Relaxed structures: Rb2TeCl4I2

In Rb2TeCl4I2, every Te atom was replaced by S or Se. Each began in the structure of Rb2TeCl4I2, and the atoms and the lattice relaxed within its symmetry.

Rb2SCl4I2 (I4/mmm), relaxed in PBEsol:
{"group": "I4/mmm", "cell": {"a": 7.933, "c": 8.694}, "sites": [["Cl", "8h", 0.2066, 0.2066, 0], ["I", "4e", 0, 0, 0.3356], ["Rb", "4d", 0, 0.5, 0.25], ["S", "2a", 0, 0, 0]]}

Rb2SCl4I2 (I4/mmm), relaxed in r2SCAN+D4:
{"group": "I4/mmm", "cell": {"a": 8.023, "c": 8.808}, "sites": [["Cl", "8h", 0.2055, 0.2055, 0], ["I", "4e", 0, 0, 0.3395], ["Rb", "4d", 0, 0.5, 0.25], ["S", "2a", 0, 0, 0]]}

Rb2SeCl4I2 (I4/m), relaxed in PBEsol:
{"group": "I4/m", "cell": {"a": 7.6, "c": 10.021}, "sites": [["Cl", "8h", 0.1964, 0.7505, 0], ["I", "4e", 0, 0, 0.2778], ["Rb", "4d", 0, 0.5, 0.25], ["Se", "2a", 0, 0, 0]]}

Rb2SeCl4I2 (I4/m), relaxed in r2SCAN+D4:
{"group": "I4/m", "cell": {"a": 7.586, "c": 10.296}, "sites": [["Cl", "8h", 0.1944, 0.7463, 0], ["I", "4e", 0, 0, 0.2724], ["Rb", "4d", 0, 0.5, 0.25], ["Se", "2a", 0, 0, 0]]}
